Relaxed structures from a DFT study of an O vacancy near the interface of amorphous Al2O3 on amorphous InGaZnO4

They can include metastable forms and reference structures, such as a clean host or a free molecule. Learned potentials proposed many of the starting structures, and made any amorphous part.

A periodic cell (Al52Ga20In20O157Zn20, charge +1, net moment 1 μB), relaxed in r2SCAN:
269
Lattice="11 0 0 0 11 0 0 0 25.6374" pbc="T T T"
Ga 8.323 3.733 0.295
O 7.568 9.472 0.305
O 0.354 9.934 0.295
Zn 6.837 0.232 0.546
In 2.551 3.917 0.454
O 5.712 7.124 0.649
Zn 3.656 0.651 0.676
In 3.566 7.313 1.029
Ga 5.728 5.231 1.093
O 8.954 5.328 1.067
O 1.45 7.74 1.144
In 9.444 9.109 1.108
O 5.868 3.187 1.17
In 10.942 6.151 1.158
O 3.865 5.283 1.346
O 3.075 2.249 1.645
O 9.092 2.652 1.583
Zn 10.975 2.903 1.667
O 0.44 1 1.761
Zn 1.626 9.65 1.857
O 5.266 0.251 1.998
O 0.911 4.485 2.175
Ga 5.685 2.001 2.514
O 9.701 7.491 2.532
O 8.892 10.493 2.615
O 6.382 5.567 2.889
Zn 8.466 5.758 2.941
O 4.277 7.828 2.974
Ga 10.461 0.296 3.138
Ga 2.822 2.005 3.425
Zn 8.752 2.76 3.485
O 0.482 9.691 3.487
In 4.312 9.905 3.493
O 7.114 1.775 3.631
O 1.148 6.712 3.694
O 4.593 2.612 3.897
Zn 5.019 4.643 4.019
Ga 1.349 4.857 3.957
Ga 10.805 7.941 3.957
O 2.867 0.305 4.074
O 9.245 4.449 4.224
In 6.101 7.36 4.239
Zn 2.963 7.106 4.29
O 6.168 9.438 4.284
O 1.625 2.974 4.357
In 7.66 10.881 4.402
O 10.03 1.453 4.48
O 3.22 5.16 4.546
O 7.968 6.911 5.024
Zn 1.643 10.086 5.043
O 3.093 8.819 5.157
Ga 5.657 2.32 5.534
O 6.206 4.096 5.504
Zn 0.026 2.822 5.609
O 0.784 4.833 5.836
O 10.728 8.071 5.753
O 8.918 10.116 5.849
In 8.257 4.973 5.95
O 6.654 0.894 6.035
O 5.106 6.781 6.044
In 2.721 3.959 6.323
O 4.069 2.234 6.554
Zn 0.322 6.465 6.71
In 8.752 8.191 6.7
O 0.981 10.661 6.768
In 3.993 8.245 6.977
In 9.937 0.432 7.082
Zn 2.707 0.842 7.116
O 1.423 2.468 7.148
O 9.676 2.553 7.106
Zn 5.622 5.352 7.365
O 9.44 6.22 7.37
O 4.212 10.343 7.369
O 1.846 7.551 7.582
O 7.404 4.449 7.793
O 6.99 8.757 7.793
In 6.384 10.806 7.783
O 3.951 4.462 7.938
Ga 0.9 9.139 7.854
O 8.358 0.372 8.501
In 8.01 2.571 8.546
Ga 4.328 2.692 8.513
O 10.17 8.892 8.454
O 6 1.889 8.628
In 0.211 3.069 8.766
Zn 8.526 5.535 9.015
O 3.273 1.143 9.091
O 4.211 8.272 9.096
O 10.864 0.998 9.263
O 5.892 6.07 9.264
O 1.951 9.691 9.344
Ga 3.86 10.166 9.272
O 9.434 3.849 9.645
Zn 2.255 7.521 9.576
In 6.315 8.112 9.671
O 5.64 10.409 9.924
Zn 1.566 0.493 9.981
O 1.64 3.901 9.999
Ga 9.984 7.947 10.072
O 8.308 7.092 10.204
O 4.482 3.394 10.353
Ga 4.689 5.258 10.369
O 0.463 6.928 10.372
In 9.314 0.232 10.479
Zn 5.96 1.401 10.561
O 7.888 1.784 10.681
O 3.178 6.356 10.791
Ga 2.824 2.992 11.17
O 9.745 9.37 11.272
O 2.076 1.379 11.581
In 1.19 5.337 11.61
In 9.137 3.076 11.711
O 3.414 9.345 11.786
O 5.412 5.902 12.029
Zn 7.496 6.387 11.984
Ga 4.221 7.492 11.973
O 5.923 8.435 11.978
O 5.153 1.234 12.272
O 10.968 3.663 12.294
Zn 5.062 10.317 12.286
O 10.068 1.02 12.422
O 8.114 4.68 12.469
O 2.802 4.177 12.554
Ga 0.863 1.247 12.929
Ga 9.812 8.945 13.079
O 8.31 7.796 13.242
Ga 2.299 9.134 13.275
Zn 4.33 4.854 13.438
O 0.551 8.291 13.391
O 3.243 7.372 13.498
O 0.561 5.626 13.633
Ga 5.949 2.024 13.686
O 7.817 2.211 13.743
Ga 6.693 8.47 13.801
O 1.5 10.764 13.832
O 5.875 3.829 14.016
Al 0.046 4.006 14.096
Al 7.724 4.107 14.089
O 6.273 10.229 14.055
O 0.76 2.37 14.345
O 9.525 10.021 14.542
Al 0.645 7.007 14.63
In 9.318 1.135 14.794
O 9.405 3.826 14.866
O 7.445 5.622 15.059
O 3.089 9.266 15.079
O 5.723 7.642 15.233
O 4.118 5.717 15.325
Al 3.628 7.54 15.314
O 5.342 1.476 15.384
O 10.2 7.29 15.584
Al 1.91 10.473 15.581
O 1.966 6.794 15.732
Al 6.198 10.954 15.671
O 3.055 3.401 15.771
Al 5.809 5.746 15.845
O 0.674 4.266 15.991
Al 8.645 6.535 16.044
Al 9.822 9.035 16.018
Al 1.379 2.518 16.066
Al 2.449 5.061 16.054
O 7.846 0.341 16.223
O 2.229 1.007 16.29
O 8.181 8.302 16.331
Al 4.593 2.793 16.392
O 0.455 9.714 16.36
O 10.502 1.899 16.525
Al 9.783 3.599 16.689
O 5.728 4.148 16.781
O 5.531 9.782 16.794
Al 6.517 8.259 16.942
O 8.932 5.19 17.196
O 8.057 2.852 17.25
O 3.952 7.694 17.277
O 6.654 6.433 17.379
Al 7.268 4.375 17.629
O 2.733 10.201 17.724
Al 7.902 1.187 17.78
O 2.511 5.227 17.828
Al 4.185 9.339 17.844
O 4.287 1.971 17.91
O 1.536 2.612 18.041
Al 2.633 1.079 18.133
Al 0.987 9.623 18.074
Al 2.726 6.896 18.315
O 10.325 3.557 18.503
O 1.377 7.981 18.546
O 6.482 0.566 18.638
Al 10.881 1.822 18.641
O 10.202 9.137 18.58
Al 1.167 4.329 18.66
O 6.755 8.541 18.718
O 0.862 0.242 18.839
O 9.312 0.86 18.785
O 0.139 5.782 18.91
Al 9.469 5.091 19.223
Al 7.22 6.831 19.158
O 7.481 4.79 19.337
O 8.958 6.877 19.336
Al 10.711 7.481 19.282
Al 5.119 1.559 19.455
O 4.561 9.379 19.634
Al 9.495 10.342 19.669
Al 6.389 10.014 19.787
O 3.342 0.935 19.881
O 3.465 6.771 19.926
O 1.908 4.263 20.344
O 6.009 2.846 20.425
O 5.963 6.434 20.358
O 0.459 1.953 20.457
O 8.002 10.187 20.507
Al 0.979 0.236 20.732
Al 4.849 7.801 20.736
Al 6.171 4.665 20.784
O 5.58 0.4 20.875
O 2.072 9.79 20.854
Al 3.756 10.516 20.92
O 9.786 4.748 20.954
Al 2.965 5.512 21.049
O 0.119 7.517 21.016
O 10.445 10.418 21.114
Al 1.328 3.024 21.483
O 6.195 8.821 21.486
O 4.395 4.615 21.624
Al 6.626 1.705 21.787
Al 0.071 5.816 21.822
Al 1.68 8.2 21.776
O 3.62 8.245 22.016
Al 7.622 9.627 22.131
O 8.3 2.359 22.238
O 1.84 6.305 22.156
O 7.214 4.886 22.3
Al 8.89 4.203 22.387
O 2.722 2.469 22.502
O 1.026 0.495 22.565
O 0.467 4.002 22.64
O 3.875 10.928 22.733
Al 4.163 3.406 22.896
Al 10.632 10.264 22.894
O 7.03 0.126 22.991
O 9.079 9.089 23.011
O 5.656 2.478 23.083
O 9.823 5.96 23.123
Al 2.508 0.87 23.324
O 0.8 8.885 23.299
O 5.045 6.451 23.629
Al 4.183 7.931 23.634
Al 6.601 5.768 23.718
Al 5.378 10.816 23.66
Al 9.303 7.479 23.792
Al 8.729 1.713 23.857
O 10.032 0.535 24.221
O 9.34 3.539 24.202
O 7.608 7.164 24.229
Al 0.116 3.961 24.328
O 5.401 9.138 24.269
O 4.075 3.498 24.667
O 2.884 8.098 24.8
O 2.225 0.534 25.011
Al 5.756 2.695 24.965
Al 1.078 8.437 25.032
O 5.208 0.859 25.09
O 6.699 4.572 25.079
O 7.519 1.946 25.158
O 1.009 5.186 25.213
Al 6.575 8.207 25.237
O 0.645 2.602 25.342
O 10.296 7.707 25.261
Al 0.494 0.762 25.538

A periodic cell (Al52Ga20In20O157Zn20, charge +2), relaxed in HSE06:
269
Lattice="11 0 0 0 11 0 0 0 25.6374" pbc="T T T"
Ga 8.363 3.694 0.171
O 7.654 9.652 0.353
O 0.387 9.822 0.358
In 2.602 4 0.493
Zn 3.565 0.741 0.627
In 3.629 7.338 0.733
O 5.773 7.28 0.789
O 1.412 7.457 0.868
In 10.899 6.028 1.031
In 9.442 8.969 1.048
Zn 7.974 0.706 1.111
O 8.981 5.172 1.134
Ga 5.782 5.318 1.124
O 5.835 3.218 1.209
O 3.918 5.399 1.346
O 9.089 2.476 1.493
Zn 0.01 2.828 1.587
O 3.006 2.337 1.683
O 0.481 0.944 1.774
Zn 1.518 9.11 1.927
O 4.731 0.249 2.133
O 0.88 4.435 2.15
Ga 5.525 1.881 2.382
O 3.324 8.52 2.448
O 9.626 7.421 2.533
O 9.008 10.475 2.513
O 7.193 1.338 3.01
O 6.386 5.641 2.965
Zn 8.508 5.638 2.979
Ga 10.588 0.198 3.155
Zn 8.69 2.588 3.427
Ga 2.822 1.934 3.451
O 0.461 9.553 3.511
O 1.08 6.702 3.593
In 4.25 9.961 3.661
O 4.638 2.535 3.894
Ga 1.415 4.874 3.881
Zn 5.073 4.548 4.027
Zn 2.922 7.162 3.964
Ga 10.684 7.828 3.989
O 6.129 9.181 4.042
O 9.213 4.233 4.215
In 7.597 10.65 4.226
O 2.738 0.298 4.254
O 1.708 3.024 4.376
O 3.289 5.259 4.415
O 10.084 1.331 4.516
In 6.314 7.208 4.485
O 8.174 6.76 5.119
O 3.168 8.689 5.107
Zn 1.604 9.884 5.097
O 6.35 3.919 5.418
Ga 5.582 2.256 5.572
Zn 0.043 2.937 5.553
O 8.831 9.992 5.721
O 6.541 0.73 5.755
O 0.855 4.911 5.764
O 10.763 8.056 5.768
In 8.398 4.777 6.032
O 5.192 6.74 6.146
In 2.729 3.986 6.272
O 4.016 2.221 6.536
In 9.86 0.52 6.713
O 0.91 10.654 6.74
Zn 0.401 6.479 6.768
In 8.847 8.127 6.798
Zn 2.619 0.875 7.048
O 9.593 2.659 6.95
In 3.95 8.169 6.979
O 1.38 2.542 7.117
O 4.245 10.288 7.246
O 9.546 6.131 7.419
Zn 5.67 5.369 7.51
O 1.847 7.628 7.613
In 6.45 10.766 7.656
O 7.411 4.457 7.834
O 7.071 8.726 7.797
O 3.979 4.438 7.851
Ga 0.88 9.217 7.938
O 8.438 0.415 8.283
O 6.028 1.863 8.504
In 8.04 2.556 8.536
Ga 4.35 2.688 8.494
O 10.176 8.842 8.504
In 0.245 3.055 8.788
O 3.297 1.126 9.005
Zn 8.598 5.499 9.06
O 4.227 8.289 9.062
Ga 3.909 10.195 9.13
O 10.954 1.013 9.229
O 5.893 6.092 9.355
O 2 9.732 9.351
O 9.463 3.78 9.635
Zn 2.285 7.572 9.631
In 6.317 8.138 9.68
O 5.7 10.393 9.761
Zn 1.636 0.528 10.02
O 1.647 3.913 10.017
Ga 9.998 7.911 10.132
O 8.332 7.059 10.225
O 4.488 3.417 10.31
In 9.418 0.203 10.351
O 0.501 6.934 10.42
Zn 6.042 1.263 10.492
Ga 4.718 5.271 10.478
O 7.948 1.697 10.588
O 3.22 6.394 10.82
Ga 2.851 3.028 11.172
O 9.731 9.372 11.263
O 2.144 1.411 11.615
In 1.192 5.334 11.645
In 9.147 2.987 11.731
O 3.393 9.352 11.852
Zn 7.534 6.364 12.017
Ga 4.223 7.518 12.025
O 5.902 8.476 11.972
O 5.433 5.927 12.11
O 5.248 1.22 12.225
O 10.139 1.018 12.261
O 10.948 3.689 12.31
O 8.122 4.624 12.447
Zn 4.976 10.34 12.418
O 2.84 4.217 12.539
Ga 0.87 1.253 12.919
Ga 9.792 8.989 13.084
O 8.296 7.832 13.237
Ga 2.263 9.125 13.314
O 0.514 8.3 13.42
Zn 4.346 4.856 13.496
O 3.225 7.375 13.531
Ga 5.995 2.007 13.67
O 7.872 2.184 13.724
O 0.559 5.629 13.656
Ga 6.679 8.484 13.803
O 1.487 10.774 13.841
O 5.905 3.802 14.01
Al 0.018 4.013 14.109
Al 7.734 4.113 14.089
O 6.239 10.235 14.089
O 0.683 2.348 14.357
O 9.512 10.068 14.547
Al 0.618 7.009 14.654
In 9.313 1.162 14.888
O 9.385 3.837 14.894
O 7.438 5.641 15.048
O 3.06 9.272 15.1
O 5.715 7.659 15.241
O 4.115 5.728 15.348
Al 3.606 7.548 15.336
O 5.341 1.494 15.366
O 10.17 7.302 15.6
Al 1.889 10.488 15.595
O 1.947 6.796 15.749
Al 6.18 10.975 15.697
O 3.04 3.413 15.759
Al 5.81 5.771 15.855
O 0.659 4.267 15.989
Al 9.805 9.049 16.014
Al 1.356 2.53 16.072
Al 2.432 5.066 16.063
Al 8.609 6.556 16.072
O 7.822 0.368 16.252
O 2.207 1.024 16.292
O 8.162 8.334 16.332
Al 4.585 2.811 16.38
O 0.429 9.736 16.362
O 10.484 1.92 16.558
Al 9.775 3.626 16.714
O 5.727 4.166 16.777
O 5.514 9.803 16.812
Al 6.5 8.284 16.949
O 8.916 5.205 17.209
O 8.049 2.872 17.281
O 3.936 7.713 17.284
O 6.663 6.459 17.372
Al 7.255 4.392 17.646
O 2.708 10.219 17.718
Al 7.887 1.214 17.809
O 2.487 5.239 17.831
Al 4.16 9.361 17.845
O 4.27 1.985 17.895
O 1.524 2.627 18.045
Al 2.617 1.094 18.134
Al 0.962 9.643 18.075
Al 2.697 6.91 18.305
O 10.322 3.579 18.516
O 1.353 7.999 18.535
O 10.184 9.156 18.577
O 6.46 0.603 18.651
Al 10.873 1.841 18.654
Al 1.161 4.339 18.679
O 6.727 8.555 18.729
O 0.853 0.259 18.846
O 9.301 0.879 18.798
O 0.134 5.788 18.956
Al 9.455 5.105 19.244
Al 7.212 6.846 19.16
O 8.949 6.891 19.322
Al 10.694 7.497 19.274
Al 5.088 1.592 19.449
O 7.447 4.832 19.35
O 4.552 9.431 19.631
Al 9.477 10.355 19.666
Al 6.372 10.053 19.781
O 3.355 0.951 19.881
O 3.451 6.793 19.911
O 1.94 4.268 20.342
O 5.935 2.924 20.414
O 5.95 6.483 20.37
O 0.474 1.97 20.46
O 7.981 10.201 20.503
Al 0.964 0.256 20.741
Al 4.828 7.845 20.693
Al 6.135 4.732 20.82
O 5.601 0.461 20.9
O 2.072 9.828 20.873
O 9.733 4.743 20.965
O 0.096 7.551 20.996
Al 3.762 10.545 20.951
Al 2.946 5.551 21.057
O 10.428 10.446 21.102
Al 1.342 3.044 21.478
O 6.148 8.873 21.502
Al 6.563 1.823 21.743
O 4.372 4.687 21.691
Al 1.655 8.215 21.747
Al 0.027 5.84 21.799
O 3.614 8.269 21.975
O 1.801 6.342 22.135
Al 7.579 9.659 22.124
O 8.231 2.391 22.241
Al 8.845 4.263 22.439
O 7.146 4.95 22.362
O 2.709 2.474 22.538
O 0.999 0.497 22.581
O 0.471 4.032 22.607
O 3.912 10.954 22.766
Al 4.136 3.439 22.927
Al 10.599 10.253 22.866
O 9.742 6.028 23.041
O 9.033 9.101 22.958
O 7.105 0.193 23.065
O 5.624 2.498 23.102
Al 2.494 0.852 23.329
O 0.743 8.877 23.258
Al 4.234 8.11 23.583
Al 8.479 1.411 23.729
Al 9.228 7.51 23.738
Al 6.544 5.862 23.786
O 4.987 6.577 23.801
Al 5.405 10.964 23.784
O 9.932 0.43 24.212
O 9.34 3.675 24.175
Al 0.123 3.813 24.276
O 7.559 7.26 24.293
O 5.447 9.257 24.299
O 4.074 3.594 24.686
O 2.888 8.307 24.708
Al 1.045 8.398 24.948
O 2.185 0.455 25
Al 5.713 2.715 25.02
O 5.116 1.004 25.146
O 7.531 2 25.14
O 6.691 4.663 25.148
O 1.018 5.021 25.174
O 10.236 7.662 25.196
O 0.543 2.455 25.301
Al 6.612 8.392 25.334
Al 0.481 0.653 25.547

A periodic cell (Al52Ga20In20O157Zn20, charge +1, net moment 1 μB), relaxed in HSE06:
269
Lattice="11 0 0 0 11 0 0 0 25.6374" pbc="T T T"
Ga 8.388 3.73 0.155
O 7.68 9.561 0.315
O 0.351 9.88 0.272
In 2.612 3.942 0.479
Zn 3.566 0.623 0.671
O 5.758 7.187 0.664
In 3.631 7.372 1.034
In 9.477 8.999 1.039
O 9.04 5.214 1.091
Ga 5.749 5.258 1.068
In 10.979 6.094 1.116
O 1.469 7.67 1.108
Zn 7.982 0.785 1.174
O 5.803 3.158 1.175
O 3.896 5.337 1.34
O 9.086 2.537 1.49
Zn 0.008 2.854 1.602
O 0.441 0.949 1.73
O 3.02 2.285 1.703
Zn 1.594 9.559 1.848
O 4.771 0.184 2.15
O 0.875 4.447 2.185
Ga 5.485 1.859 2.391
O 9.689 7.44 2.504
O 8.948 10.514 2.491
O 6.378 5.575 2.871
Zn 8.446 5.707 2.898
O 7.177 1.427 3.049
O 4.262 7.823 3.019
Ga 10.509 0.27 3.135
Zn 8.674 2.691 3.426
Ga 2.804 1.94 3.482
O 0.434 9.641 3.481
O 1.133 6.672 3.685
In 4.191 9.884 3.659
O 4.626 2.545 3.904
Zn 5.012 4.587 3.948
Ga 1.347 4.82 3.946
Ga 10.777 7.875 3.929
O 9.11 4.359 4.207
In 6.071 7.348 4.232
O 2.777 0.331 4.339
Zn 2.949 7.05 4.271
O 6.114 9.42 4.329
In 7.618 10.817 4.344
O 9.984 1.442 4.424
O 1.604 2.957 4.377
O 3.217 5.107 4.538
O 7.928 6.908 5.024
Zn 1.519 9.989 5.088
O 3 8.751 5.192
O 6.199 4.067 5.453
Ga 5.559 2.347 5.588
Zn 10.992 2.812 5.604
O 10.681 8.061 5.716
O 0.76 4.843 5.822
O 8.86 10.119 5.826
O 6.651 0.946 5.902
In 8.191 4.977 5.927
O 5.084 6.787 6.052
In 2.672 3.972 6.337
O 4.018 2.248 6.581
Zn 0.293 6.478 6.707
In 8.724 8.18 6.676
O 0.908 10.645 6.807
Zn 2.666 0.842 7.04
In 3.956 8.229 6.976
In 9.891 0.412 7.079
O 9.659 2.514 7.105
O 1.388 2.484 7.158
O 9.399 6.216 7.337
O 4.238 10.338 7.299
Zn 5.584 5.382 7.398
O 1.8 7.566 7.612
In 6.4 10.817 7.695
O 7.37 4.448 7.776
O 7 8.775 7.782
O 3.926 4.456 7.92
Ga 0.875 9.153 7.925
O 8.338 0.385 8.489
In 8 2.579 8.542
Ga 4.308 2.694 8.527
O 10.143 8.878 8.472
O 5.993 1.889 8.59
In 0.191 3.046 8.781
O 3.266 1.125 9.048
Zn 8.511 5.538 8.991
O 4.2 8.297 9.065
Ga 3.878 10.198 9.191
O 10.862 0.994 9.301
O 5.863 6.095 9.285
O 1.972 9.708 9.358
O 9.413 3.841 9.629
Zn 2.249 7.544 9.602
In 6.293 8.141 9.65
O 5.651 10.402 9.847
Zn 1.586 0.508 9.998
O 1.598 3.907 10.013
Ga 9.956 7.95 10.095
O 8.288 7.092 10.199
O 4.447 3.415 10.341
Ga 4.679 5.275 10.406
O 0.446 6.949 10.41
In 9.329 0.243 10.503
Zn 5.998 1.319 10.532
O 7.91 1.777 10.678
O 3.184 6.393 10.807
Ga 2.798 3.025 11.178
O 9.726 9.38 11.292
O 2.078 1.405 11.597
In 1.173 5.355 11.627
In 9.127 3.088 11.72
O 3.401 9.344 11.851
O 5.407 5.915 12.049
Zn 7.488 6.389 11.987
Ga 4.217 7.508 12.008
O 5.909 8.453 11.989
O 5.211 1.226 12.265
O 10.933 3.713 12.3
O 10.085 1.04 12.446
Zn 5.016 10.326 12.375
O 2.81 4.225 12.536
O 8.092 4.673 12.475
Ga 0.88 1.245 12.963
Ga 9.805 8.941 13.101
O 8.298 7.808 13.245
Ga 2.287 9.121 13.324
O 0.542 8.289 13.427
Zn 4.331 4.867 13.469
O 3.251 7.365 13.536
Ga 5.964 2.031 13.694
O 0.589 5.631 13.658
O 7.829 2.218 13.763
Ga 6.686 8.473 13.815
O 1.503 10.764 13.868
O 5.881 3.83 14.031
Al 0.053 4.018 14.103
Al 7.732 4.115 14.106
O 6.26 10.226 14.089
O 0.838 2.425 14.327
O 9.527 10.022 14.559
Al 0.65 7.001 14.664
In 9.299 1.127 14.815
O 9.417 3.849 14.873
O 7.452 5.625 15.08
O 3.086 9.259 15.105
Al 3.635 7.537 15.345
O 5.736 7.646 15.255
O 5.348 1.484 15.389
O 4.132 5.72 15.359
O 10.197 7.284 15.603
Al 1.918 10.471 15.618
Al 6.195 10.962 15.698
O 3.07 3.409 15.796
O 1.974 6.791 15.762
Al 5.824 5.75 15.873
O 0.682 4.268 16.022
Al 9.833 9.028 16.028
Al 1.389 2.523 16.067
Al 2.457 5.061 16.082
Al 8.639 6.535 16.08
O 7.841 0.349 16.239
O 2.234 1.011 16.305
Al 4.609 2.801 16.406
O 8.194 8.308 16.352
O 0.459 9.709 16.38
O 10.505 1.9 16.475
Al 9.806 3.599 16.693
O 5.749 4.15 16.803
O 5.541 9.787 16.821
Al 6.531 8.267 16.962
O 8.946 5.183 17.213
O 8.078 2.849 17.271
O 3.969 7.699 17.299
O 6.682 6.443 17.391
Al 7.291 4.369 17.649
O 2.741 10.197 17.722
Al 7.925 1.188 17.797
O 4.3 1.962 17.914
O 2.525 5.229 17.85
Al 4.198 9.343 17.871
Al 2.647 1.074 18.144
O 1.544 2.604 18.053
Al 0.996 9.617 18.092
Al 2.743 6.897 18.331
O 10.344 3.545 18.508
O 1.39 7.975 18.55
O 10.223 9.132 18.599
O 6.506 0.574 18.659
Al 10.912 1.824 18.686
Al 1.183 4.324 18.671
O 6.776 8.543 18.736
O 9.346 0.855 18.785
O 0.89 0.238 18.857
O 0.153 5.767 18.939
Al 9.484 5.079 19.248
Al 7.245 6.832 19.17
O 8.982 6.868 19.347
Al 10.73 7.472 19.293
O 7.49 4.802 19.353
Al 5.131 1.555 19.456
O 4.592 9.397 19.653
Al 9.524 10.342 19.681
Al 6.42 10.019 19.811
O 3.388 0.916 19.89
O 3.491 6.782 19.938
O 1.949 4.257 20.343
O 5.988 2.884 20.408
O 5.989 6.454 20.376
O 0.505 1.947 20.477
O 8.034 10.198 20.526
Al 4.874 7.814 20.75
Al 1.017 0.229 20.751
Al 6.178 4.696 20.813
O 5.637 0.429 20.905
O 2.113 9.791 20.871
O 9.795 4.705 20.967
O 0.156 7.517 21.01
Al 3.798 10.511 20.964
Al 2.988 5.517 21.056
O 10.481 10.419 21.115
Al 1.374 3.028 21.491
O 6.22 8.849 21.487
O 4.411 4.626 21.644
Al 6.596 1.786 21.748
Al 0.091 5.809 21.812
Al 1.716 8.188 21.775
O 3.659 8.259 22.029
O 1.865 6.313 22.149
Al 7.645 9.623 22.144
O 8.27 2.341 22.24
O 7.215 4.895 22.332
Al 8.893 4.198 22.422
O 2.756 2.456 22.515
O 1.061 0.476 22.58
O 0.532 4.027 22.632
O 3.948 10.932 22.766
Al 4.181 3.419 22.918
Al 10.669 10.229 22.883
O 9.109 9.074 22.984
O 7.134 0.144 23.082
O 5.665 2.473 23.102
O 9.826 6.001 23.058
Al 2.551 0.851 23.332
O 0.834 8.862 23.291
O 5.071 6.478 23.635
Al 4.248 7.977 23.649
Al 8.493 1.374 23.738
Al 6.625 5.807 23.755
Al 9.319 7.478 23.77
Al 5.428 10.881 23.795
O 9.981 0.458 24.184
O 9.368 3.668 24.164
Al 0.142 3.904 24.303
O 7.635 7.203 24.268
O 5.467 9.173 24.279
O 4.09 3.55 24.672
O 2.939 8.139 24.814
O 2.193 0.491 24.996
Al 5.719 2.641 25.017
Al 1.118 8.403 25.012
O 5.105 0.937 25.134
O 7.554 1.96 25.148
O 6.727 4.614 25.128
O 1.056 5.096 25.22
O 10.351 7.636 25.222
O 0.589 2.528 25.309
Al 6.651 8.314 25.297
Al 0.471 0.709 25.493
